Relaxed structures: P42/mnm IrO2(100) on P2/c ZnWO4(010)

3 cells of IrO2(100) on 2 of ZnWO4(010), with [010] along [100]; the film is strained by +4.5% and +3.4% in the plane and −5.5% along its normal. The learned potential PET-MAD placed the film on the substrate, for up to three pairs of terminations. DFT then relaxed up to 6 Å on each side of the interface, with the rest of the substrate held and the rest of the film rigid, and the same atoms of each slab alone.

The interface (18 Ir, 100 O, 16 W and 16 Zn atoms), relaxed in r2SCAN+rVV10:
150
Lattice="4.661 0 0 0.0823 9.8163 0 0 0 50.4" pbc="T T F"
O 3.482 2.785 7.632
O 1.23 4.588 7.633
O 3.523 7.693 7.632
O 1.271 9.496 7.633
Zn 4.665 1.235 8.168
Zn 4.707 6.143 8.168
W 2.355 3.686 8.678
W 2.396 8.594 8.678
O 3.361 0.275 9.205
O 1.313 2.187 9.205
O 3.403 5.183 9.205
O 1.354 7.095 9.205
O 3.366 2.75 10.384
O 1.351 4.616 10.382
O 3.407 7.658 10.384
O 1.393 9.524 10.382
W 2.34 1.228 10.854
W 2.381 6.137 10.854
Zn 4.691 3.682 11.598
Zn 4.732 8.59 11.598
O 3.53 0.475 11.951
O 1.146 1.979 11.95
O 3.571 5.383 11.951
O 1.187 6.887 11.95
O 3.552 2.93 13.327
O 1.171 4.432 13.327
O 3.593 7.838 13.327
O 1.212 9.341 13.327
Zn 0.01 1.227 13.646
Zn 0.051 6.135 13.646
W 2.361 3.681 14.438
W 2.402 8.589 14.438
O 3.347 0.316 14.878
O 1.334 2.138 14.878
O 3.389 5.224 14.878
O 1.375 7.046 14.878
O 3.368 2.77 16.077
O 1.355 4.592 16.077
O 3.409 7.678 16.077
O 1.396 9.5 16.077
W 2.341 1.227 16.518
W 2.382 6.135 16.518
Zn 0.031 3.681 17.309
Zn 0.072 8.589 17.309
O 3.531 0.476 17.628
O 1.151 1.978 17.628
O 3.572 5.384 17.628
O 1.192 6.886 17.628
O 3.552 2.93 19.016
O 1.171 4.432 19.016
O 3.593 7.838 19.016
O 1.212 9.341 19.016
Zn 0.01 1.227 19.335
Zn 0.051 6.135 19.335
W 2.361 3.681 20.127
W 2.402 8.589 20.127
O 3.347 0.316 20.567
O 1.334 2.138 20.567
O 3.389 5.224 20.567
O 1.375 7.046 20.567
O 3.368 2.77 21.766
O 1.355 4.592 21.766
O 3.409 7.678 21.766
O 1.396 9.5 21.766
W 2.341 1.227 22.206
W 2.382 6.135 22.206
Zn 0.031 3.681 22.998
Zn 0.072 8.589 22.998
O 3.531 0.476 23.317
O 1.151 1.978 23.317
O 3.572 5.384 23.317
O 1.192 6.886 23.317
O 3.481 2.938 24.747
O 3.63 7.801 24.689
O 1.227 9.33 24.673
O 1.093 4.418 24.761
Zn 0.1 1.283 25.02
Zn 0.075 6.144 25.081
W 2.438 8.605 25.76
W 2.341 3.724 25.861
O 3.361 0.363 26.083
O 3.321 5.26 26.25
O 1.408 7.102 26.312
O 1.302 2.167 26.42
O 3.587 7.618 27.424
O 3.274 2.942 27.505
O 1.232 4.763 27.535
O 1.661 9.416 27.463
W 2.566 1.194 27.874
W 2.41 6.221 27.97
O 4.15 0.744 28.418
Zn 0.162 8.663 28.514
Zn 4.689 3.681 28.638
O 3.437 5.206 28.924
O 1.657 7.235 29.304
O 1.88 1.304 29.519
O 4.649 2.833 30.392
O 4.689 9.146 30.413
O 4.615 5.984 30.752
Ir 0.82 1.089 31.154
Ir 0.91 7.566 31.236
Ir 0.88 4.378 31.358
O 1.852 9.262 31.929
O 1.777 2.697 31.968
O 1.854 5.969 32.047
O 4.085 1.057 32.529
O 4.056 4.326 32.563
O 4.202 7.643 32.63
Ir 3.199 2.681 33.328
Ir 3.26 9.267 33.313
Ir 3.257 5.995 33.371
O 2.311 1.071 34.129
O 2.39 7.636 34.15
O 2.354 4.341 34.155
O 4.677 2.711 34.638
O 4.723 9.264 34.648
O 0.061 5.984 34.658
Ir 0.865 1.074 35.456
Ir 0.895 4.343 35.464
Ir 0.925 7.622 35.461
O 1.749 2.706 36.266
O 1.777 5.978 36.266
O 1.804 9.251 36.266
O 4.065 1.072 36.763
O 4.093 4.344 36.763
O 4.12 7.616 36.763
Ir 3.209 2.715 37.572
Ir 3.237 5.987 37.572
Ir 3.264 9.259 37.572
O 2.349 1.08 38.422
O 2.377 4.353 38.422
O 2.404 7.625 38.422
O 0.042 2.718 38.841
O 0.07 5.99 38.841
O 0.097 9.262 38.841
Ir 0.861 1.079 39.696
Ir 0.888 4.351 39.696
Ir 0.915 7.623 39.696
O 1.653 2.712 40.609
O 1.68 5.984 40.609
O 1.708 9.256 40.609
O 4.061 1.077 40.973
O 4.088 4.349 40.973
O 4.116 7.621 40.973
Ir 3.164 2.717 41.785
Ir 3.191 5.989 41.785
Ir 3.219 9.261 41.785
O 2.584 1.084 42.737
O 2.611 4.356 42.737
O 2.639 7.628 42.737

The strained slab of P42/mnm IrO2(100) alone (18 Ir and 36 O atoms), relaxed in r2SCAN+rVV10:
54
Lattice="4.661 0 0 0.0823 9.8163 0 0 0 25.6" pbc="T T F"
O 0.143 2.724 6.658
O 0.17 5.996 6.658
O 0.197 9.268 6.658
Ir 0.817 1.085 7.548
Ir 0.844 4.357 7.548
Ir 0.872 7.629 7.548
O 1.731 2.715 8.337
O 1.758 5.987 8.337
O 1.786 9.26 8.337
O 3.965 1.077 8.739
O 3.992 4.349 8.739
O 4.02 7.621 8.739
Ir 3.187 2.717 9.631
Ir 3.214 5.989 9.63
Ir 3.242 9.261 9.631
O 2.34 1.084 10.473
O 2.368 4.356 10.473
O 2.395 7.629 10.473
O 0.032 2.721 10.905
O 0.06 5.993 10.905
O 0.087 9.265 10.905
Ir 0.86 1.081 11.748
Ir 0.887 4.353 11.748
Ir 0.914 7.625 11.748
O 1.738 2.713 12.554
O 1.766 5.985 12.554
O 1.793 9.257 12.554
O 4.054 1.079 13.051
O 4.081 4.351 13.051
O 4.109 7.623 13.051
Ir 3.198 2.722 13.86
Ir 3.225 5.994 13.86
Ir 3.253 9.266 13.86
O 2.338 1.087 14.71
O 2.365 4.359 14.71
O 2.393 7.632 14.71
O 0.031 2.725 15.129
O 0.059 5.997 15.129
O 0.086 9.269 15.129
Ir 0.849 1.086 15.984
Ir 0.877 4.358 15.984
Ir 0.904 7.63 15.984
O 1.641 2.719 16.897
O 1.669 5.991 16.897
O 1.696 9.263 16.897
O 4.049 1.084 17.261
O 4.077 4.356 17.261
O 4.104 7.628 17.261
Ir 3.152 2.724 18.073
Ir 3.18 5.996 18.073
Ir 3.207 9.268 18.073
O 2.572 1.091 19.025
O 2.6 4.363 19.025
O 2.627 7.635 19.025
